Relaxed structures from a DFT study of interstitial Cl in amorphous InGaZnO4 of low density (5.24 g/cm³)

They can include metastable forms and reference structures, such as a clean host or a free molecule. Learned potentials proposed many of the starting structures, and made any amorphous part.

A periodic cell (1 Cl, 24 Ga, 24 In, 96 O and 24 Zn atoms, charge -1), relaxed in r2SCAN:
169
Lattice="13.4297 0 0 0 13.4297 0 0 0 13.4297" pbc="T T T"
In 11.435 0.271 0.001
Zn 4.108 5.998 0.026
O 5.447 9.925 0.023
In 7.731 5.209 0.219
O 6.903 1.919 0.363
O 4.087 2.064 0.387
O 8.812 9.778 0.379
O 12.423 2.359 0.748
O 11.343 7.884 0.792
O 9.916 1.472 1.089
Ga 9.667 11.233 1.119
O 1.95 13.375 1.33
O 1.724 2.915 1.455
O 3.329 5.12 1.532
O 8.535 6.501 1.555
Ga 4.909 10.732 1.561
O 5.179 12.65 1.575
In 13.241 8.118 1.727
In 9.531 8.265 1.652
O 12.445 13.124 1.718
O 7.946 3.85 1.91
In 0.482 1.234 2.055
Ga 3.477 3.324 2.082
Ga 6.712 2.558 2.185
O 3.241 10.542 2.193
In 11.112 2.793 2.346
O 8.664 12.166 2.345
O 10.782 10.409 2.352
Zn 9.369 0.437 2.65
O 1.654 7.671 2.583
Zn 2.911 12.416 2.603
O 6.288 10.537 2.78
Zn 12.448 11.515 2.815
O 5.099 2.922 2.911
O 10.834 4.708 2.941
Zn 8.944 5.147 2.933
O 7.539 1.162 3.047
O 0.112 9.863 2.964
In 6.686 12.633 3.028
In 2.39 5.905 3.297
Zn 2.152 9.406 3.295
O 12.084 7.337 3.391
O 8.686 8.573 3.525
O 12.749 2.265 3.634
O 0.432 4.961 3.679
O 1.704 1.472 3.877
O 2.877 3.876 3.863
Ga 12.12 5.576 3.938
Zn 9.724 10.291 3.946
O 10.206 1.507 3.989
Ga 1.089 3.231 4.218
Ga 6.743 9.69 4.315
O 3.068 12.484 4.465
O 12.219 12.632 4.506
Ga 11.858 0.991 4.741
O 8.178 5.5 4.652
Ga 8.033 7.306 4.75
O 6.286 7.951 4.659
In 12.757 8.74 4.755
Zn 4.516 3.241 4.878
Zn 8.113 1.127 4.995
O 3.408 6.564 5.011
O 6.607 13.106 5.039
O 8.174 10.69 5.091
O 2.994 9.319 5.173
Ga 2.595 0.636 5.255
O 11.085 9.859 5.349
Zn 4.552 8.108 5.502
O 6.699 2.445 5.597
O 5.566 10.441 5.644
Zn 3.723 11.12 5.587
O 4.155 1.497 5.693
O 11.857 5.561 5.763
O 0.431 10.23 5.821
O 0.992 3.578 6.021
O 0.546 7.574 6.059
In 7.726 4.094 6.156
Ga 6.871 11.67 6.221
O 8.834 7.936 6.266
In 12.277 11.522 6.267
Ga 5.724 1.031 6.516
O 11.961 1.39 6.532
O 4.595 4.36 6.531
Ga 1.669 9.046 6.48
In 0.342 5.499 6.599
O 8.705 0.541 6.7
O 1.536 0.663 6.745
Ga 3.517 5.827 6.676
In 9.53 9.872 6.823
O 9.552 3.565 6.92
Zn 10.115 1.773 7.167
Zn 10.973 4.734 7.295
O 10.5 11.642 7.392
O 5.888 12.783 7.41
In 0.29 2.287 7.453
O 7.26 5.493 7.538
O 4.572 7.246 7.536
O 3.176 11.611 7.46
O 7.859 10.953 7.717
O 2.045 5.807 7.766
In 8.743 6.885 8.02
O 13.129 11.896 8.11
Zn 4.607 3.468 8.239
O 12.743 4.194 8.155
O 2.202 8.923 8.214
O 5.569 1.843 8.257
In 1.571 12.704 8.294
Ga 5.876 6.277 8.448
Ga 4.757 11.688 8.357
In 8.963 12.728 8.387
Zn 12.027 13.327 8.616
O 9.587 8.819 8.727
O 10.406 5.977 8.808
Zn 1.328 7.326 8.845
O 10.414 0.81 8.95
O 5.422 10.065 8.863
O 0.117 1.068 9.097
O 7.08 7.571 9.126
Cl 2.53 3.126 9.331
In 3.942 8.669 9.397
In 7.472 9.764 9.381
O 5.018 5.014 9.454
O 13.02 6.956 9.456
Ga 5.802 0.768 9.713
In 11.152 7.816 9.671
O 7.507 0.125 9.76
O 4.62 12.718 9.886
In 12.545 4.991 10.08
Zn 3.302 5.357 10.252
O 2.551 7.134 10.395
O 9.156 11.594 10.354
O 1.773 12.619 10.381
Zn 10.553 1.733 10.583
O 10.949 3.668 10.806
Zn 0.647 0.782 10.899
O 5.256 7.979 11.034
Zn 7.128 7.434 11.147
O 3.44 10.115 11.126
Ga 3.336 11.978 11.066
O 7.905 9.296 11.322
Ga 8.344 12.951 11.313
O 5.58 1.578 11.366
O 11.261 9.025 11.361
Ga 9.828 5.004 11.524
O 11.241 6.257 11.5
O 12.157 1.074 11.655
O 8.296 6.024 11.691
Zn 9.861 10.316 11.65
O 0.114 4.308 11.802
O 9.21 1.074 11.878
O 3.316 4.567 12.07
Zn 1.813 7.547 12.117
O 1.619 1.641 12.286
In 5.011 3.279 12.317
Ga 4.377 8.981 12.303
Zn 12.285 2.958 12.351
Ga 11.874 7.711 12.504
O 7.176 12.322 12.582
O 3.798 12.846 12.615
Zn 7.216 10.35 12.814
In 1.675 3.633 12.947
O 9.219 3.863 12.895
O 0.216 7.749 13.033
O 10.35 11.954 13.023
O 5.775 4.993 13.13
In 5.686 0.242 13.153
O 3.382 7.745 13.214
Ga 8.687 2.144 13.292
Ga 2.779 0.76 13.375

A periodic cell (1 Cl, 24 Ga, 24 In, 96 O and 24 Zn atoms, charge -1), relaxed in HSE06:
169
Lattice="13.4297 0 0 0 13.4297 0 0 0 13.4297" pbc="T T T"
In 11.52 0.313 0.068
Zn 4.112 6 0.057
In 7.699 5.181 0.182
O 6.937 1.857 0.403
O 4.122 2.057 0.385
O 8.786 9.799 0.437
O 12.479 2.388 0.771
O 11.319 7.971 0.78
O 9.975 1.516 1.071
Ga 9.705 11.221 1.128
O 2.014 13.398 1.349
O 1.766 2.935 1.431
O 8.505 6.458 1.506
Ga 4.961 10.688 1.542
O 3.386 5.154 1.591
In 9.458 8.219 1.576
O 5.216 12.61 1.556
In 13.22 8.14 1.737
O 12.538 13.164 1.756
O 7.918 3.836 1.873
In 0.559 1.255 2.083
Ga 3.49 3.356 2.098
Ga 6.703 2.541 2.194
O 3.299 10.519 2.196
O 8.65 12.284 2.167
In 11.184 2.795 2.377
O 10.79 10.504 2.423
Zn 9.363 0.51 2.641
O 1.642 7.663 2.552
Zn 2.978 12.394 2.592
O 6.322 10.504 2.778
O 5.097 2.92 2.926
O 10.836 4.701 2.942
Zn 8.932 5.117 2.9
Zn 12.463 11.544 2.858
O 0.118 9.858 2.978
In 6.743 12.604 2.97
O 7.538 1.182 3.101
In 2.367 5.914 3.297
Zn 2.165 9.39 3.266
O 12.111 7.333 3.387
O 8.788 8.452 3.505
O 12.807 2.271 3.661
O 0.426 4.962 3.685
O 1.737 1.491 3.894
O 10.298 1.51 3.948
O 2.861 3.889 3.865
Ga 12.116 5.579 3.94
Zn 9.754 10.137 3.977
Ga 1.09 3.242 4.245
Ga 6.686 9.696 4.35
O 3.034 12.467 4.466
O 8.136 5.467 4.619
O 6.283 7.944 4.629
O 12.261 12.624 4.565
Ga 8.022 7.278 4.731
Ga 11.902 0.982 4.751
In 12.766 8.728 4.756
Zn 4.462 3.235 4.893
Zn 8.009 1.05 5.046
O 3.387 6.539 5.004
O 6.646 12.994 4.969
O 8.175 10.593 5.107
O 2.984 9.298 5.174
Ga 2.581 0.613 5.264
O 11.09 9.788 5.403
Zn 4.541 8.065 5.496
Zn 3.695 11.103 5.587
O 4.141 1.478 5.69
O 6.685 2.407 5.707
O 5.548 10.431 5.676
O 11.845 5.557 5.763
O 0.411 10.206 5.849
O 0.987 3.597 6.041
O 0.544 7.555 6.038
In 7.732 4.081 6.135
Ga 6.878 11.653 6.22
O 8.788 7.894 6.27
In 12.255 11.475 6.293
O 11.979 1.405 6.538
Ga 1.658 9.021 6.473
Ga 5.648 1.08 6.617
O 4.526 4.335 6.559
In 0.309 5.502 6.611
O 8.765 0.474 6.678
Ga 3.467 5.814 6.672
O 1.55 0.687 6.77
In 9.504 9.823 6.838
O 9.546 3.564 6.891
Zn 10.11 1.773 7.138
Zn 10.961 4.731 7.306
O 10.487 11.567 7.407
O 5.866 12.796 7.367
In 0.296 2.303 7.46
O 7.228 5.452 7.522
O 4.541 7.22 7.504
O 3.147 11.638 7.454
O 7.842 10.948 7.744
O 2.002 5.819 7.763
In 8.708 6.842 8.012
O 13.107 11.938 8.107
O 12.725 4.192 8.167
O 2.167 8.912 8.214
O 5.475 1.842 8.335
Zn 4.527 3.482 8.286
Ga 4.731 11.708 8.328
In 1.55 12.711 8.295
Ga 5.834 6.246 8.407
In 9.008 12.71 8.389
Zn 12.036 13.402 8.584
O 9.56 8.765 8.714
O 10.347 5.946 8.832
O 5.336 10.056 8.802
O 10.408 0.853 8.935
Zn 1.286 7.322 8.861
O 0.128 1.098 9.108
O 7.036 7.532 9.078
In 7.347 9.681 9.306
Cl 2.465 3.176 9.384
O 12.958 6.932 9.414
In 3.877 8.681 9.404
O 4.982 5.028 9.464
O 7.483 0.078 9.719
In 11.105 7.792 9.678
Ga 5.79 0.75 9.755
O 4.613 12.704 9.876
In 12.538 4.989 10.084
Zn 3.302 5.408 10.309
O 2.49 7.155 10.419
O 9.366 11.778 10.388
O 1.768 12.612 10.375
Zn 10.551 1.74 10.594
O 10.949 3.703 10.827
Zn 0.643 0.778 10.91
O 5.192 7.955 10.979
Zn 7.093 7.437 11.113
O 3.433 10.12 11.138
Ga 3.331 11.979 11.066
O 7.774 9.303 11.226
O 11.363 9.08 11.303
Ga 8.341 13.01 11.282
O 5.61 1.582 11.39
Ga 9.807 5.038 11.509
O 11.202 6.325 11.502
Zn 10.349 10.661 11.547
O 12.152 1.101 11.69
O 8.262 6.023 11.668
O 0.093 4.327 11.813
O 9.177 1.125 11.864
O 3.291 4.56 12.102
Zn 1.817 7.602 12.167
O 1.642 1.624 12.289
In 4.974 3.268 12.312
Ga 4.407 8.984 12.285
Zn 12.241 2.998 12.379
Ga 11.872 7.769 12.504
O 7.194 12.333 12.528
O 3.823 12.861 12.593
Zn 7.285 10.36 12.746
In 1.646 3.606 12.92
O 9.2 3.879 12.869
O 5.759 4.974 13.091
O 0.2 7.785 13.058
O 10.556 11.928 13.092
In 5.716 0.225 13.157
O 3.415 7.757 13.211
Ga 8.701 2.161 13.311
Ga 2.816 0.765 13.378
O 5.493 9.914 13.422

A periodic cell (24 Ga, 24 In, 96 O and 24 Zn atoms), relaxed in r2SCAN:
168
Lattice="13.4297 0 0 0 13.4297 0 0 0 13.4297" pbc="T T T"
O 5.442 9.891 0.005
Zn 4.142 6.024 0.12
In 7.781 5.257 0.179
O 6.874 1.997 0.31
O 8.844 9.827 0.295
O 4.099 2.077 0.414
O 12.388 2.34 0.719
O 11.313 7.878 0.783
O 9.882 1.494 1.069
Ga 9.651 11.285 1.099
O 1.914 13.381 1.264
O 1.709 2.863 1.381
O 3.175 5.076 1.435
O 8.517 6.562 1.53
Ga 4.889 10.725 1.534
O 5.15 12.649 1.548
In 9.516 8.328 1.634
In 13.204 8.13 1.72
O 12.407 13.124 1.703
O 7.98 3.873 1.866
In 0.447 1.224 2.027
Ga 3.438 3.298 2.061
O 3.212 10.544 2.145
Ga 6.706 2.621 2.158
In 11.077 2.811 2.316
O 10.746 10.42 2.321
O 8.627 12.181 2.332
O 1.637 7.678 2.535
Zn 2.883 12.421 2.542
Zn 9.309 0.467 2.614
O 6.255 10.558 2.771
Zn 12.423 11.518 2.8
O 5.102 3.037 2.881
O 10.813 4.721 2.915
Zn 8.941 5.201 2.889
O 7.483 1.193 3.006
O 0.085 9.87 2.954
In 6.64 12.659 3.017
In 2.318 5.902 3.262
Zn 2.125 9.416 3.257
O 12.053 7.349 3.382
O 8.655 8.622 3.501
O 12.704 2.257 3.607
O 0.384 4.95 3.624
O 1.677 1.483 3.832
O 2.838 3.881 3.819
Ga 12.086 5.588 3.922
Zn 9.692 10.34 3.926
O 10.143 1.52 3.977
Ga 1.045 3.232 4.176
Ga 6.704 9.737 4.324
O 3.048 12.496 4.413
O 12.177 12.63 4.488
O 8.166 5.55 4.601
Ga 11.798 0.983 4.699
Ga 8.013 7.355 4.721
O 6.258 7.992 4.654
In 12.712 8.759 4.742
Zn 4.493 3.291 4.845
Zn 8.119 1.158 4.976
O 3.356 6.537 4.977
O 6.603 13.16 5.022
O 2.969 9.335 5.135
O 8.153 10.728 5.082
Ga 2.594 0.656 5.198
O 11.053 9.895 5.324
Zn 4.496 8.089 5.429
O 4.16 1.523 5.61
O 6.719 2.479 5.621
O 5.555 10.519 5.643
Zn 3.701 11.139 5.555
O 11.829 5.562 5.748
O 0.39 10.236 5.818
O 0.969 3.595 5.976
O 0.538 7.564 5.993
In 7.769 4.146 6.092
O 8.82 7.959 6.244
Ga 6.881 11.733 6.208
In 12.258 11.547 6.268
Ga 1.636 9.043 6.434
Ga 5.702 1.071 6.479
O 11.918 1.38 6.493
O 4.597 4.392 6.51
In 0.313 5.514 6.577
O 8.711 0.534 6.683
O 1.565 0.707 6.71
Ga 3.474 5.828 6.658
In 9.513 9.893 6.803
O 9.548 3.585 6.923
Zn 10.089 1.787 7.161
Zn 10.969 4.752 7.308
In 0.22 2.282 7.35
O 10.506 11.628 7.421
O 5.899 12.852 7.407
O 7.245 5.532 7.486
O 4.51 7.299 7.46
O 3.191 11.614 7.452
O 7.853 11 7.703
O 2.019 5.726 7.758
In 8.749 6.914 8.003
O 12.746 4.192 8.137
O 13.148 11.981 8.084
Zn 4.99 3.653 8.222
O 2.133 8.91 8.171
O 5.469 1.872 8.261
Ga 5.88 6.424 8.327
Ga 4.783 11.723 8.329
In 1.604 12.746 8.263
In 8.985 12.746 8.381
Zn 12.079 13.402 8.64
O 9.593 8.838 8.714
O 10.388 5.987 8.811
Zn 1.374 7.248 8.841
O 5.433 10.099 8.871
O 10.439 0.828 8.951
O 0.214 1.163 9.071
O 7.074 7.65 9.07
In 3.86 8.813 9.333
O 5.081 5.149 9.409
O 13.023 6.956 9.401
In 7.521 9.838 9.389
O 7.528 0.174 9.744
Ga 5.812 0.79 9.707
In 11.166 7.834 9.652
O 4.633 12.744 9.866
In 12.574 5.007 10.067
O 2.543 7.313 10.415
O 9.073 11.548 10.367
O 1.788 12.636 10.356
Zn 10.572 1.766 10.582
Zn 3.934 5.99 10.698
O 10.99 3.683 10.783
Zn 0.673 0.797 10.894
O 5.144 7.751 11.012
Zn 7.116 7.417 11.081
O 3.511 10.143 11.113
Ga 3.356 12.016 11.055
O 11.229 9.039 11.35
O 7.758 9.266 11.325
Ga 8.336 12.973 11.307
O 5.57 1.603 11.353
Ga 9.846 5.017 11.463
O 11.254 6.274 11.475
O 12.2 1.083 11.627
O 8.297 6.016 11.62
Zn 9.861 10.342 11.706
O 0.168 4.335 11.778
O 9.222 1.092 11.863
O 3.437 4.584 11.981
Zn 1.771 7.647 12.131
O 1.733 1.754 12.162
Zn 12.368 2.97 12.33
Ga 4.393 8.944 12.27
In 5.093 3.285 12.392
Ga 11.841 7.731 12.496
O 7.163 12.356 12.578
O 3.784 12.892 12.599
O 9.233 3.887 12.847
Zn 7.196 10.387 12.802
In 1.77 3.738 12.92
O 0.181 7.803 13.031
O 10.329 12.007 12.999
In 5.668 0.264 13.151
O 5.8 5.053 13.169
O 3.383 7.738 13.205
Ga 2.756 0.822 13.347
Ga 8.679 2.184 13.261
In 11.424 0.312 13.409
